Relaxed crystal structures

Zn3PI3 (Pm), relaxed in r2SCAN+rVV10:
{"group": "Pm", "cell": {"a": 6.858, "b": 4.113, "c": 7.259, "beta": 90.13}, "sites": [["Zn", "1a", 0, 0, 0], ["Zn", "1a", 0.4558, 0, 0.7357], ["Zn", "1b", 0.0292, 0.5, 0.5957], ["P", "1a", 0.123, 0, 0.7076], ["I", "1a", 0.6233, 0, 0.0588], ["I", "1b", 0.1302, 0.5, 0.2139], ["I", "1b", 0.6253, 0.5, 0.5468]]}

LiZnP (F-43m), relaxed in r2SCAN+rVV10:
{"group": "F-43m", "cell": {"a": 5.687}, "sites": [["Zn", "4a", 0, 0, 0], ["P", "4c", 0.25, 0.25, 0.25], ["Li", "4b", 0.5, 0.5, 0.5]]}

LiZnP (P63mc), relaxed in r2SCAN+rVV10:
{"group": "P6_3mc", "cell": {"a": 3.984, "c": 6.469}, "sites": [["Zn", "2b", "1/3", "2/3", 0], ["P", "2b", "1/3", "2/3", 0.3832], ["Li", "2a", 0, 0, 0.217]]}

NaZnP (P63/mmc), relaxed in r2SCAN+rVV10:
{"group": "P6_3/mmc", "cell": {"a": 4, "c": 8.455}, "sites": [["Na", "2a", 0, 0, 0], ["Zn", "2c", "1/3", "2/3", 0.25], ["P", "2d", "1/3", "2/3", 0.75]]}

NaLiZn2P2 (P-3m1), relaxed in r2SCAN+rVV10:
{"group": "P-3m1", "cell": {"a": 3.986, "c": 7.698}, "sites": [["Na", "1a", 0, 0, 0], ["Li", "1b", 0, 0, 0.5], ["Zn", "2d", "1/3", "2/3", 0.293], ["P", "2d", "1/3", "2/3", 0.73]]}

NaLiZn2P2 (P63mc), relaxed in r2SCAN+rVV10:
{"group": "P6_3mc", "cell": {"a": 3.989, "c": 16.166}, "sites": [["P", "2b", "1/3", "2/3", 0], ["Zn", "2a", 0, 0, 0.0197], ["Li", "2b", "1/3", "2/3", 0.1503], ["P", "2a", 0, 0, 0.2429], ["Zn", "2b", "2/3", "1/3", 0.2515], ["Na", "2b", "1/3", "2/3", 0.3881]]}

NaZnP (R3m), relaxed in r2SCAN+rVV10:
{"group": "R3m", "cell": {"a": 4.014, "c": 14.002}, "sites": [["P", "3a", 0, 0, 0], ["Na", "3a", 0, 0, 0.2017], ["Zn", "3a", 0, 0, 0.6815]]}

CaZnPCl (P63mc), relaxed in r2SCAN+rVV10:
{"group": "P6_3mc", "cell": {"a": 3.983, "c": 12.953}, "sites": [["P", "2b", "1/3", "2/3", 0], ["Zn", "2a", 0, 0, 0.0445], ["Cl", "2a", 0, 0, 0.244], ["Ca", "2b", "1/3", "2/3", 0.3649]]}

NaLiZn2P2 (Pmc21), relaxed in r2SCAN+rVV10:
{"group": "Pmc2_1", "cell": {"a": 4.072, "b": 7.098, "c": 6.605}, "sites": [["Li", "2a", 0, -0.001, 0.23], ["Na", "2b", 0.5, 0.5011, 0.1987], ["Zn", "2a", 0, 0.3213, 0.0062], ["P", "2a", 0, 0.3265, 0.4018], ["Zn", "2b", 0.5, 0.8414, 0.0082], ["P", "2b", 0.5, 0.8387, 0.396]]}

NaZnP (P213), relaxed in r2SCAN+rVV10:
{"group": "P2_13", "cell": {"a": 6.264}, "sites": [["Na", "4a", 0.0786, 0.0786, 0.0786], ["Zn", "4a", 0.4048, 0.4048, 0.4048], ["P", "4a", 0.7976, 0.7976, 0.7976]]}

NaZnP (F-43m), relaxed in r2SCAN:
{"group": "F-43m", "cell": {"a": 6.073}, "sites": [["Zn", "4a", 0, 0, 0], ["P", "4c", 0.25, 0.25, 0.25], ["Na", "4b", 0.5, 0.5, 0.5]]}

NaLi2Zn3P3 (Imm2), relaxed in r2SCAN+rVV10:
{"group": "Imm2", "cell": {"a": 4.095, "b": 12.385, "c": 5.826}, "sites": [["Na", "2a", 0, 0, 0], ["Li", "4d", 0, 0.3337, 0.0019], ["Zn", "2a", 0, 0, 0.5029], ["Zn", "4d", 0, 0.3287, 0.4991], ["P", "2b", 0, 0.5, 0.7698], ["P", "4d", 0, 0.1716, 0.7461]]}

LiMgZn3P3 (Cm), relaxed in r2SCAN:
{"group": "Cm", "cell": {"a": 13.43, "b": 4.027, "c": 5.761, "beta": 115.42}, "sites": [["Mg", "2a", 0, 0, 0], ["Li", "2a", 0.3347, 0, 0.3376], ["Zn", "2a", 0.0066, 0, 0.4968], ["Zn", "2a", 0.3221, 0, 0.8276], ["Zn", "2a", 0.6732, 0, 0.188], ["P", "2a", 0.1685, 0, 0.4179], ["P", "2a", 0.5027, 0, 0.7475], ["P", "2a", 0.8326, 0, 0.0839]]}

LiMg2Zn2P3 (Cm), relaxed in r2SCAN:
{"group": "Cm", "cell": {"a": 13.8, "b": 4.145, "c": 5.752, "beta": 115.39}, "sites": [["Mg", "2a", 0, 0, 0], ["Li", "2a", 0.3393, 0, 0.3395], ["Zn", "2a", 0.0092, 0, 0.4992], ["Zn", "2a", 0.3245, 0, 0.8258], ["Mg", "2a", 0.6751, 0, 0.1832], ["P", "2a", 0.168, 0, 0.4246], ["P", "2a", 0.4981, 0, 0.7465], ["P", "2a", 0.8401, 0, 0.0888]]}

MgZn2P2 (Pmn21), relaxed in r2SCAN:
{"group": "Pmn2_1", "cell": {"a": 3.984, "b": 8.357, "c": 5.863}, "sites": [["Mg", "2a", 0, 0.1497, 0], ["Zn", "2a", 0, 0.1382, 0.5092], ["Zn", "2a", 0, 0.5522, 0.4057], ["P", "2a", 0, 0.3832, 0.7242], ["P", "2a", 0, 0.8929, 0.7614]]}

LiMgZn3P3 (Cm), relaxed in r2SCAN+rVV10:
{"group": "Cm", "cell": {"a": 13.38, "b": 4.015, "c": 5.741, "beta": 115.42}, "sites": [["Mg", "2a", 0, 0, 0], ["Li", "2a", 0.3346, 0, 0.3375], ["Zn", "2a", 0.0062, 0, 0.4964], ["Zn", "2a", 0.3224, 0, 0.8279], ["Zn", "2a", 0.673, 0, 0.1881], ["P", "2a", 0.1684, 0, 0.4188], ["P", "2a", 0.5031, 0, 0.7472], ["P", "2a", 0.8321, 0, 0.0833]]}
